Relaxed structures from a DFT study of these cases:
- bis(ethylcyclopentadienyl)ruthenium adsorbed on a full inhibitor layer of trichloro(propyl)silane (bound by Si(nPr)Cl3 → SiC3H7Cl* + 2 Cl*; 1.3 per nm²) on bare Ru(0001)
- the reaction Ru(EtCp)2 → C14H17Ru* + H* (by C-H scission; Ru(EtCp)2 = bis(ethylcyclopentadienyl)ruthenium) at a full inhibitor layer of trichloro(propyl)silane (bound by Si(nPr)Cl3 → SiC3H7Cl* + 2 Cl*; 1.3 per nm²) on bare Ru(0001)
- bis(ethylcyclopentadienyl)ruthenium adsorbed on a full inhibitor layer of trichloro(propyl)silane (bound by Si(nPr)Cl3 → SiC3H7Cl* + 2 Cl*; 1.3 per nm²), less one molecule per cell, on bare Ru(0001)
- the reaction Ru(EtCp)2 → C14H17Ru* + H* (by C-H scission; Ru(EtCp)2 = bis(ethylcyclopentadienyl)ruthenium) at a full inhibitor layer of trichloro(propyl)silane (bound by Si(nPr)Cl3 → SiC3H7Cl* + 2 Cl*; 1.3 per nm²), less one molecule per cell, on bare Ru(0001)

They can include metastable forms and reference structures, such as a clean host or a free molecule. Learned potentials proposed many of the starting structures, and made any amorphous part.

A slab (C20Cl6H32Ru101Si2), relaxed in r2SCAN+rVV10 with the first 50 atoms held:
161
Lattice="13.485 0 0 -6.7425 11.6784 0 0 0 27.5" pbc="T T F"
Ru 0 1.557 6
Ru 2.697 1.557 6
Ru 5.394 1.557 6
Ru 8.091 1.557 6
Ru 10.788 1.557 6
Ru -1.349 3.893 6
Ru 1.348 3.893 6
Ru 4.045 3.893 6
Ru 6.742 3.893 6
Ru 9.439 3.893 6
Ru -2.697 6.229 6
Ru 0 6.229 6
Ru 2.697 6.229 6
Ru 5.394 6.229 6
Ru 8.091 6.229 6
Ru -4.046 8.564 6
Ru -1.349 8.564 6
Ru 1.348 8.564 6
Ru 4.045 8.564 6
Ru 6.742 8.564 6
Ru -5.394 10.9 6
Ru -2.697 10.9 6
Ru 0 10.9 6
Ru 2.697 10.9 6
Ru 5.394 10.9 6
Ru 1.348 0.779 8.126
Ru 4.045 0.779 8.126
Ru 6.742 0.779 8.126
Ru 9.439 0.779 8.126
Ru 12.136 0.779 8.126
Ru 0 3.114 8.126
Ru 2.697 3.114 8.126
Ru 5.394 3.114 8.126
Ru 8.091 3.114 8.126
Ru 10.788 3.114 8.126
Ru -1.349 5.45 8.126
Ru 1.348 5.45 8.126
Ru 4.045 5.45 8.126
Ru 6.742 5.45 8.126
Ru 9.439 5.45 8.126
Ru -2.697 7.786 8.126
Ru 0 7.786 8.126
Ru 2.697 7.786 8.126
Ru 5.394 7.786 8.126
Ru 8.091 7.786 8.126
Ru -4.046 10.121 8.126
Ru -1.349 10.121 8.126
Ru 1.348 10.121 8.126
Ru 4.045 10.121 8.126
Ru 6.742 10.121 8.126
Ru -1.347 3.897 10.234
Ru 1.354 3.902 10.242
Ru 4.038 3.885 10.236
Ru 6.756 3.894 10.237
Ru 0.003 6.238 10.23
Ru 2.693 6.223 10.247
Ru 5.394 6.227 10.226
Ru 8.089 6.226 10.23
Ru 1.35 8.563 10.243
Ru 4.033 8.57 10.229
Ru 6.737 8.571 10.232
Ru -5.387 10.919 10.247
Ru -0.017 10.916 10.242
Ru 5.395 10.906 10.22
Ru 8.093 1.543 10.284
Ru 10.789 1.537 10.267
Ru 0.014 1.554 10.253
Ru 2.725 1.553 10.283
Ru 5.393 1.558 10.256
Ru 9.45 3.886 10.254
Ru -2.698 6.218 10.255
Ru -4.031 8.55 10.257
Ru -1.344 8.564 10.284
Ru -2.694 10.914 10.265
Ru 2.693 10.901 10.252
Ru 1.376 0.781 12.313
Ru 6.786 0.787 12.334
Ru 12.17 0.777 12.286
Ru -0.003 3.108 12.276
Ru 2.694 3.142 12.325
Ru 5.417 3.146 12.279
Ru 8.079 3.126 12.301
Ru 10.808 3.095 12.314
Ru -1.338 5.445 12.306
Ru 1.342 5.433 12.309
Ru 6.733 5.444 12.307
Ru 9.397 5.416 12.317
Ru 4.089 5.46 12.281
Ru 0.024 7.791 12.294
Ru 2.673 7.797 12.29
Ru 5.374 7.785 12.27
Ru 8.092 7.791 12.267
Ru -4.129 10.068 12.299
Ru 1.317 10.109 12.333
Ru 4.08 10.089 12.288
Ru 6.732 10.111 12.284
Ru 9.427 0.772 12.373
Ru -2.679 7.761 12.36
Ru -1.287 10.084 12.357
Ru 4.107 0.825 12.591
H -2.809 10.739 13.163
Cl -1.222 2.255 14.23
Si -2.724 5.481 14.218
Cl 7.961 9.284 14.232
Si 2.742 10.122 14.201
Cl 5.346 6.456 14.266
H 1.393 0.493 14.39
Cl 1.975 4.376 14.381
Ru 5.501 2.015 14.483
C 4.365 0.296 14.609
H 2.583 7.337 14.599
H -0.432 10.784 14.663
Cl -2.708 7.581 14.877
Cl 9.682 0.487 14.976
H 8.359 2.67 14.964
H 0.282 8.328 15.012
C -1.464 10.864 14.994
H 2.063 1.908 15.188
H 6.679 4.713 15.231
C 1.9 0.84 15.345
C 3.19 0.12 15.473
C 7.404 2.636 15.468
H 0.402 6.624 15.462
C 6.514 3.722 15.617
C 2.274 7.715 15.6
H 10.409 3.59 15.722
C 0.764 7.624 15.703
C 2.799 9.133 15.806
C 10.678 4.636 15.901
H 3.925 4.774 16.041
H -0.667 4.401 16.108
H 3.851 9.134 16.114
C -2.004 10.218 16.084
C 6.848 1.513 16.159
H 7.297 0.541 16.261
H 0.007 1.177 16.338
H 2.749 7.017 16.299
C 5.401 3.305 16.406
C -3.291 10.768 16.352
C 0.909 0.583 16.47
H 9.842 5.087 16.45
H -6.124 11.21 16.506
H 2.235 9.653 16.588
C 5.614 1.935 16.731
C -1.518 4.708 16.726
H 0.427 7.88 16.713
H -1.529 9.435 16.658
C 4.314 4.205 16.887
H 2.714 2.752 16.99
H -1.328 5.747 17.012
H -3.964 10.41 17.12
H 4.94 1.305 17.292
H 1.353 0.845 17.434
H 4.786 4.946 17.547
C 3.181 3.508 17.621
H 11.737 2.783 17.688
H 2.409 4.227 17.901
C -1.588 3.827 17.968
H 3.532 3.018 18.532
H -0.665 3.882 18.549
H 11.07 4.127 18.617

A slab (C20Cl6H32Ru101Si2), relaxed in r2SCAN+rVV10 with the first 50 atoms held:
161
Lattice="13.485 0 0 -6.7425 11.6784 0 0 0 27.5" pbc="T T F"
Ru 0 1.557 6
Ru 2.697 1.557 6
Ru 5.394 1.557 6
Ru 8.091 1.557 6
Ru 10.788 1.557 6
Ru -1.349 3.893 6
Ru 1.348 3.893 6
Ru 4.045 3.893 6
Ru 6.742 3.893 6
Ru 9.439 3.893 6
Ru -2.697 6.229 6
Ru 0 6.229 6
Ru 2.697 6.229 6
Ru 5.394 6.229 6
Ru 8.091 6.229 6
Ru -4.046 8.564 6
Ru -1.349 8.564 6
Ru 1.348 8.564 6
Ru 4.045 8.564 6
Ru 6.742 8.564 6
Ru -5.394 10.9 6
Ru -2.697 10.9 6
Ru 0 10.9 6
Ru 2.697 10.9 6
Ru 5.394 10.9 6
Ru 1.348 0.779 8.126
Ru 4.045 0.779 8.126
Ru 6.742 0.779 8.126
Ru 9.439 0.779 8.126
Ru 12.136 0.779 8.126
Ru 0 3.114 8.126
Ru 2.697 3.114 8.126
Ru 5.394 3.114 8.126
Ru 8.091 3.114 8.126
Ru 10.788 3.114 8.126
Ru -1.349 5.45 8.126
Ru 1.348 5.45 8.126
Ru 4.045 5.45 8.126
Ru 6.742 5.45 8.126
Ru 9.439 5.45 8.126
Ru -2.697 7.786 8.126
Ru 0 7.786 8.126
Ru 2.697 7.786 8.126
Ru 5.394 7.786 8.126
Ru 8.091 7.786 8.126
Ru -4.046 10.121 8.126
Ru -1.349 10.121 8.126
Ru 1.348 10.121 8.126
Ru 4.045 10.121 8.126
Ru 6.742 10.121 8.126
Ru 0.016 1.562 10.246
Ru -1.348 3.899 10.239
Ru 1.351 3.901 10.24
Ru -0.002 6.236 10.228
Ru 8.093 6.225 10.226
Ru 4.034 8.56 10.241
Ru -5.388 10.899 10.236
Ru -0.012 10.902 10.247
Ru 5.399 10.9 10.226
Ru 8.096 1.54 10.276
Ru 10.782 1.541 10.262
Ru 2.7 1.558 10.26
Ru 5.393 1.557 10.258
Ru 4.053 3.89 10.258
Ru 6.745 3.889 10.262
Ru 9.44 3.884 10.259
Ru -2.7 6.223 10.26
Ru 2.696 6.229 10.251
Ru 5.386 6.224 10.251
Ru -4.038 8.561 10.276
Ru -1.342 8.56 10.265
Ru 1.356 8.564 10.256
Ru 6.735 8.571 10.251
Ru -2.696 10.898 10.255
Ru 2.694 10.901 10.257
Ru 1.368 0.75 12.306
Ru 4.049 0.773 12.285
Ru 6.707 0.753 12.331
Ru 12.147 0.797 12.272
Ru -0.012 3.113 12.29
Ru 2.688 3.125 12.294
Ru 5.396 3.116 12.323
Ru 8.094 3.122 12.31
Ru 10.809 3.11 12.308
Ru 9.418 5.426 12.319
Ru -1.324 5.464 12.318
Ru 1.334 5.464 12.298
Ru 4.005 5.451 12.294
Ru 6.755 5.478 12.294
Ru 0.022 7.801 12.296
Ru 2.692 7.803 12.309
Ru 5.391 7.785 12.306
Ru 8.076 7.761 12.282
Ru -4.054 10.136 12.309
Ru -1.337 10.107 12.289
Ru 4.095 10.094 12.3
Ru 6.742 10.139 12.302
Ru 9.452 0.773 12.372
Ru -2.69 7.81 12.364
Ru 1.301 10.093 12.35
Cl -1.152 2.284 14.249
Si -2.705 5.695 14.201
Si 2.751 10.23 14.194
C 6.734 2.429 14.294
H 7.747 2.906 14.331
Cl 2.618 4.688 14.251
Cl 6.705 6.996 14.267
Cl -5.44 10.887 14.27
C 6.505 1.038 14.721
C 5.509 3.169 14.674
H 5.419 4.246 14.714
H 2.931 7.502 14.732
H 7.256 0.269 14.782
Cl 9.644 0.669 14.938
Cl -2.776 7.84 14.882
H -2.638 10.829 14.994
H 0.5 8.02 15.156
C 5.194 0.936 15.307
C 4.592 2.227 15.271
H 3.597 2.462 15.617
H 10.474 3.82 15.685
C 2.587 7.859 15.727
H -0.412 10.07 15.733
H 0.948 6.438 15.788
C -2.154 11.352 15.831
C -2.777 4.871 15.892
C 1.12 7.508 15.902
C 2.866 9.355 15.861
H -0.652 4.623 16.128
H 3.883 9.549 16.219
H 9.852 5.296 16.431
H 3.198 7.293 16.436
Ru 6.39 2.339 16.495
C -1.134 10.422 16.474
H -2.953 11.61 16.531
H 2.18 9.825 16.574
C -1.499 4.977 16.725
H 4.147 4.788 16.858
H 0.762 7.814 16.891
H -1.623 9.541 16.889
H -1.298 6.028 16.95
H 9.107 3.033 17.314
H -0.588 10.932 17.27
H 7.2 4.912 17.579
C 8.119 2.879 17.718
H -1.736 3.111 17.799
C 7.106 3.874 17.863
C 4.261 5.101 17.898
H 5.015 5.89 17.928
C -1.586 4.172 18.016
H 8.103 0.688 18.164
C 7.584 1.635 18.167
H 3.315 5.534 18.226
C 5.932 3.257 18.407
C 6.24 1.867 18.592
H -0.672 4.265 18.607
H -2.422 4.508 18.635
H 3.851 3.171 18.77
C 4.646 3.922 18.783
H 5.557 1.125 18.98
H 4.727 4.26 19.824

A slab (C20Cl6H32Ru101Si2), relaxed in r2SCAN+rVV10 with the first 50 atoms held:
161
Lattice="13.485 0 0 -6.7425 11.6784 0 0 0 27.5" pbc="T T F"
Ru 0 1.557 6
Ru 2.697 1.557 6
Ru 5.394 1.557 6
Ru 8.091 1.557 6
Ru 10.788 1.557 6
Ru -1.349 3.893 6
Ru 1.348 3.893 6
Ru 4.045 3.893 6
Ru 6.742 3.893 6
Ru 9.439 3.893 6
Ru -2.697 6.229 6
Ru 0 6.229 6
Ru 2.697 6.229 6
Ru 5.394 6.229 6
Ru 8.091 6.229 6
Ru -4.046 8.564 6
Ru -1.349 8.564 6
Ru 1.348 8.564 6
Ru 4.045 8.564 6
Ru 6.742 8.564 6
Ru -5.394 10.9 6
Ru -2.697 10.9 6
Ru 0 10.9 6
Ru 2.697 10.9 6
Ru 5.394 10.9 6
Ru 1.348 0.779 8.126
Ru 4.045 0.779 8.126
Ru 6.742 0.779 8.126
Ru 9.439 0.779 8.126
Ru 12.136 0.779 8.126
Ru 0 3.114 8.126
Ru 2.697 3.114 8.126
Ru 5.394 3.114 8.126
Ru 8.091 3.114 8.126
Ru 10.788 3.114 8.126
Ru -1.349 5.45 8.126
Ru 1.348 5.45 8.126
Ru 4.045 5.45 8.126
Ru 6.742 5.45 8.126
Ru 9.439 5.45 8.126
Ru -2.697 7.786 8.126
Ru 0 7.786 8.126
Ru 2.697 7.786 8.126
Ru 5.394 7.786 8.126
Ru 8.091 7.786 8.126
Ru -4.046 10.121 8.126
Ru -1.349 10.121 8.126
Ru 1.348 10.121 8.126
Ru 4.045 10.121 8.126
Ru 6.742 10.121 8.126
Ru 0.016 1.562 10.245
Ru -1.348 3.899 10.238
Ru 1.352 3.902 10.241
Ru -0.002 6.235 10.225
Ru 8.094 6.224 10.229
Ru 4.033 8.559 10.241
Ru -5.389 10.899 10.236
Ru -0.012 10.903 10.243
Ru 5.398 10.899 10.229
Ru 8.096 1.54 10.276
Ru 10.783 1.541 10.262
Ru 2.7 1.56 10.262
Ru 5.392 1.558 10.258
Ru 4.053 3.891 10.26
Ru 6.744 3.889 10.264
Ru 9.44 3.884 10.261
Ru -2.7 6.222 10.261
Ru 2.697 6.229 10.251
Ru 5.387 6.223 10.253
Ru -4.039 8.561 10.274
Ru -1.343 8.56 10.263
Ru 1.356 8.564 10.25
Ru 6.735 8.571 10.251
Ru -2.696 10.899 10.254
Ru 2.695 10.901 10.256
Ru 1.367 0.751 12.305
Ru 4.048 0.774 12.286
Ru 6.708 0.753 12.327
Ru 12.148 0.798 12.272
Ru -0.011 3.115 12.289
Ru 2.688 3.127 12.297
Ru 5.395 3.113 12.328
Ru 8.094 3.121 12.311
Ru 10.81 3.112 12.309
Ru 9.42 5.422 12.329
Ru -1.319 5.468 12.314
Ru 1.333 5.467 12.3
Ru 4.005 5.455 12.298
Ru 6.755 5.477 12.297
Ru 0.022 7.803 12.29
Ru 2.69 7.804 12.304
Ru 5.388 7.783 12.308
Ru 8.075 7.761 12.281
Ru -4.055 10.137 12.307
Ru -1.336 10.105 12.286
Ru 1.3 10.093 12.341
Ru 4.093 10.089 12.308
Ru 6.743 10.139 12.302
Ru 9.455 0.771 12.37
Ru -2.694 7.812 12.361
Cl -1.143 2.286 14.249
Si -2.691 5.721 14.201
Si 2.74 10.21 14.195
C 6.734 2.408 14.29
H 7.742 2.896 14.329
Cl 2.617 4.706 14.262
Cl 6.708 6.995 14.265
Cl -5.439 10.892 14.27
C 6.522 1.008 14.7
C 5.504 3.128 14.69
H 5.399 4.203 14.74
H 7.281 0.246 14.753
Cl 9.666 0.664 14.922
Cl -2.839 7.876 14.86
H -2.65 10.793 15
H 1.359 7.788 15.154
C 5.218 0.884 15.298
C 4.603 2.169 15.282
H 3.055 7.374 15.281
H 3.606 2.391 15.633
H -0.429 9.935 15.556
H 10.758 3.899 15.804
H -0.374 4.836 15.839
C 2.246 7.913 15.791
C -2.106 11.287 15.817
C -2.525 4.97 15.919
C 2.607 9.39 15.887
H 3.56 9.531 16.41
C -1.054 10.328 16.364
Ru 6.42 2.273 16.491
C -1.141 5.183 16.54
H 1.848 9.939 16.457
H 10.175 5.391 16.559
H -2.855 11.528 16.577
H -0.966 6.256 16.675
H -1.526 9.475 16.85
H 1.737 6.218 17.042
C 1.977 7.277 17.148
H -0.408 10.833 17.086
H 9.063 3.278 17.238
H 3.958 4.47 17.217
H 1.133 7.767 17.641
C 8.128 2.956 17.67
H -1.115 3.379 17.736
H 6.939 4.847 17.757
H 2.846 7.366 17.805
H 8.435 0.757 17.939
C 7 3.786 17.948
C -0.991 4.456 17.871
C 7.794 1.62 18.043
H -0.006 4.629 18.311
C 4.06 4.641 18.292
H 4.705 5.511 18.43
C 5.957 2.971 18.498
C 6.461 1.629 18.552
H -1.743 4.791 18.59
H 3.078 4.897 18.688
H 5.913 0.774 18.92
H 3.921 2.577 18.9
C 4.619 3.413 18.995
H 4.703 3.617 20.07

A slab (C20Cl6H32Ru101Si2), relaxed in r2SCAN+rVV10 with the first 50 atoms held:
161
Lattice="13.485 0 0 -6.7425 11.6784 0 0 0 27.5" pbc="T T F"
Ru 0 1.557 6
Ru 2.697 1.557 6
Ru 5.394 1.557 6
Ru 8.091 1.557 6
Ru 10.788 1.557 6
Ru -1.349 3.893 6
Ru 1.348 3.893 6
Ru 4.045 3.893 6
Ru 6.742 3.893 6
Ru 9.439 3.893 6
Ru -2.697 6.229 6
Ru 0 6.229 6
Ru 2.697 6.229 6
Ru 5.394 6.229 6
Ru 8.091 6.229 6
Ru -4.046 8.564 6
Ru -1.349 8.564 6
Ru 1.348 8.564 6
Ru 4.045 8.564 6
Ru 6.742 8.564 6
Ru -5.394 10.9 6
Ru -2.697 10.9 6
Ru 0 10.9 6
Ru 2.697 10.9 6
Ru 5.394 10.9 6
Ru 1.348 0.779 8.126
Ru 4.045 0.779 8.126
Ru 6.742 0.779 8.126
Ru 9.439 0.779 8.126
Ru 12.136 0.779 8.126
Ru 0 3.114 8.126
Ru 2.697 3.114 8.126
Ru 5.394 3.114 8.126
Ru 8.091 3.114 8.126
Ru 10.788 3.114 8.126
Ru -1.349 5.45 8.126
Ru 1.348 5.45 8.126
Ru 4.045 5.45 8.126
Ru 6.742 5.45 8.126
Ru 9.439 5.45 8.126
Ru -2.697 7.786 8.126
Ru 0 7.786 8.126
Ru 2.697 7.786 8.126
Ru 5.394 7.786 8.126
Ru 8.091 7.786 8.126
Ru -4.046 10.121 8.126
Ru -1.349 10.121 8.126
Ru 1.348 10.121 8.126
Ru 4.045 10.121 8.126
Ru 6.742 10.121 8.126
Ru 0.016 1.562 10.245
Ru -1.349 3.899 10.238
Ru 1.352 3.901 10.24
Ru -0.002 6.235 10.224
Ru 2.697 6.229 10.249
Ru 8.096 6.223 10.232
Ru 4.032 8.56 10.239
Ru 6.735 8.571 10.25
Ru -5.388 10.899 10.236
Ru -0.011 10.902 10.245
Ru 5.398 10.899 10.227
Ru 8.097 1.541 10.276
Ru 10.782 1.542 10.263
Ru 2.7 1.559 10.261
Ru 5.392 1.558 10.257
Ru 4.053 3.891 10.257
Ru 6.746 3.89 10.263
Ru 9.44 3.885 10.263
Ru -2.7 6.222 10.263
Ru 5.388 6.223 10.251
Ru -4.039 8.561 10.273
Ru -1.343 8.56 10.263
Ru 1.357 8.564 10.252
Ru -2.695 10.898 10.253
Ru 2.694 10.902 10.256
Ru 1.367 0.751 12.305
Ru 4.048 0.773 12.285
Ru 6.707 0.753 12.327
Ru 12.148 0.797 12.272
Ru -0.012 3.115 12.289
Ru 2.688 3.126 12.295
Ru 5.395 3.114 12.326
Ru 8.092 3.12 12.315
Ru 10.809 3.11 12.31
Ru 9.424 5.422 12.34
Ru -1.315 5.47 12.31
Ru 1.333 5.466 12.299
Ru 4.006 5.452 12.295
Ru 6.755 5.48 12.297
Ru 0.022 7.801 12.291
Ru 2.69 7.802 12.305
Ru 5.388 7.786 12.303
Ru 8.075 7.763 12.28
Ru -4.055 10.137 12.307
Ru -1.336 10.106 12.287
Ru 1.301 10.09 12.348
Ru 4.092 10.09 12.302
Ru 6.743 10.14 12.301
Ru 9.455 0.768 12.37
Ru -2.695 7.815 12.364
Cl -1.158 2.286 14.247
Si -2.673 5.748 14.203
Si 2.746 10.181 14.2
C 6.737 2.421 14.255
H 7.753 2.905 14.306
Cl 2.619 4.696 14.252
Cl 6.699 7.024 14.256
Cl -5.437 10.892 14.27
H 7.277 0.26 14.748
C 6.52 1.024 14.692
C 5.513 3.155 14.668
H 5.421 4.231 14.723
Cl 9.66 0.627 14.932
Cl -2.852 7.908 14.861
H -2.626 10.818 15.024
H 3.297 7.407 15.08
C 5.224 0.918 15.312
C 4.62 2.208 15.296
H 1.57 7.615 15.291
H 3.635 2.443 15.672
H -0.239 4.871 15.683
H -0.397 10.002 15.653
C 2.54 7.821 15.762
C -2.103 11.329 15.846
H 10.903 3.959 15.853
C -2.376 5.033 15.921
C 2.743 9.327 15.881
C -0.946 5.262 16.422
H 8.001 5.383 16.376
H 3.704 9.555 16.36
C -1.061 10.384 16.435
Ru 6.457 2.33 16.453
H -0.751 6.338 16.489
H 1.962 9.783 16.502
H -3.102 5.468 16.617
H -2.871 11.58 16.584
H -1.542 9.523 16.898
H 2.48 6.021 16.973
H 9.215 2.997 17.095
H 6.441 5.759 17.075
C 2.621 7.096 17.101
H -0.455 10.898 17.185
C 7.424 5.337 17.304
C 8.248 2.877 17.563
H 3.593 7.259 17.575
H -0.855 3.521 17.707
C 7.266 3.909 17.713
C -0.701 4.601 17.774
H 1.851 7.458 17.787
H 8.248 7.201 18.043
H 8.219 0.702 18.092
C 7.718 1.659 18.086
H 0.319 4.775 18.123
C 6.123 3.316 18.345
C 8.112 6.173 18.384
H -1.387 4.989 18.532
C 6.399 1.928 18.57
H 5.206 3.831 18.589
H 9.094 5.761 18.628
H 5.727 1.21 19.018
H 7.522 6.19 19.303

A slab (C6Cl6H14Ru100Si2), relaxed in r2SCAN+rVV10 with the first 50 atoms held:
128
Lattice="13.485 0 0 -6.7425 11.6784 0 0 0 27.5" pbc="T T F"
Ru 0 1.557 6
Ru 2.697 1.557 6
Ru 5.394 1.557 6
Ru 8.091 1.557 6
Ru 10.788 1.557 6
Ru -1.349 3.893 6
Ru 1.348 3.893 6
Ru 4.045 3.893 6
Ru 6.742 3.893 6
Ru 9.439 3.893 6
Ru -2.697 6.229 6
Ru 0 6.229 6
Ru 2.697 6.229 6
Ru 5.394 6.229 6
Ru 8.091 6.229 6
Ru -4.046 8.564 6
Ru -1.349 8.564 6
Ru 1.348 8.564 6
Ru 4.045 8.564 6
Ru 6.742 8.564 6
Ru -5.394 10.9 6
Ru -2.697 10.9 6
Ru 0 10.9 6
Ru 2.697 10.9 6
Ru 5.394 10.9 6
Ru 1.348 0.779 8.126
Ru 4.045 0.779 8.126
Ru 6.742 0.779 8.126
Ru 9.439 0.779 8.126
Ru 12.136 0.779 8.126
Ru 0 3.114 8.126
Ru 2.697 3.114 8.126
Ru 5.394 3.114 8.126
Ru 8.091 3.114 8.126
Ru 10.788 3.114 8.126
Ru -1.349 5.45 8.126
Ru 1.348 5.45 8.126
Ru 4.045 5.45 8.126
Ru 6.742 5.45 8.126
Ru 9.439 5.45 8.126
Ru -2.697 7.786 8.126
Ru 0 7.786 8.126
Ru 2.697 7.786 8.126
Ru 5.394 7.786 8.126
Ru 8.091 7.786 8.126
Ru -4.046 10.121 8.126
Ru -1.349 10.121 8.126
Ru 1.348 10.121 8.126
Ru 4.045 10.121 8.126
Ru 6.742 10.121 8.126
Ru -1.348 3.899 10.236
Ru 1.349 3.892 10.249
Ru 9.44 3.894 10.245
Ru 0.005 6.235 10.23
Ru 2.702 6.225 10.225
Ru 5.397 6.228 10.25
Ru 8.096 6.222 10.248
Ru 6.732 8.571 10.248
Ru -0.011 10.908 10.222
Ru 2.692 10.903 10.25
Ru 10.783 1.547 10.251
Ru 0.007 1.555 10.251
Ru 2.7 1.551 10.251
Ru 5.387 1.565 10.256
Ru 8.092 1.557 10.26
Ru 4.054 3.883 10.255
Ru 6.749 3.887 10.26
Ru -2.698 6.219 10.262
Ru -4.037 8.56 10.259
Ru -1.342 8.574 10.262
Ru 1.35 8.569 10.252
Ru 4.04 8.57 10.254
Ru -5.392 10.905 10.256
Ru -2.691 10.906 10.255
Ru 5.393 10.901 10.261
Ru 1.388 0.794 12.288
Ru 4.059 0.785 12.297
Ru 6.75 0.78 12.302
Ru 9.383 0.791 12.299
Ru 12.15 0.796 12.286
Ru -0.02 3.101 12.305
Ru 2.708 3.104 12.317
Ru 5.425 3.067 12.301
Ru 8.087 3.115 12.302
Ru 10.789 3.097 12.322
Ru 1.351 5.446 12.309
Ru 4.04 5.444 12.305
Ru 6.747 5.448 12.334
Ru 9.418 5.431 12.344
Ru -1.318 5.46 12.317
Ru 5.383 7.743 12.308
Ru -2.659 7.813 12.349
Ru 0.013 7.789 12.304
Ru 2.678 7.794 12.314
Ru 8.104 7.809 12.282
Ru -4.052 10.143 12.307
Ru -1.32 10.149 12.288
Ru 4.052 10.133 12.335
Ru 6.771 10.129 12.294
Ru 1.321 10.157 12.339
Cl 12.178 2.228 14.249
Si -2.666 5.736 14.223
Si 2.219 9.083 14.226
Cl -5.424 9.418 14.243
Cl 2.604 4.59 14.254
Cl 5.847 6.475 14.345
Cl -2.449 7.904 14.831
Cl 4.103 10.164 14.833
H -0.047 5.498 15.581
H 10.607 3.937 15.826
H 0.505 8.321 15.757
C 1.514 8.72 15.922
C -2.819 5.022 15.959
H -0.267 3.914 16.314
H 9.682 5.345 16.32
H 2.356 6.772 16.289
H 1.392 9.683 16.435
C -0.326 4.987 16.509
C 2.345 7.754 16.772
H 3.386 8.089 16.808
C -1.721 5.394 16.961
H -1.751 6.471 17.148
H 0.424 5.23 17.264
H -1.953 4.914 17.917
H 0.745 7.347 18.181
C 1.797 7.64 18.19
H 1.868 8.596 18.712
H 2.35 6.898 18.77
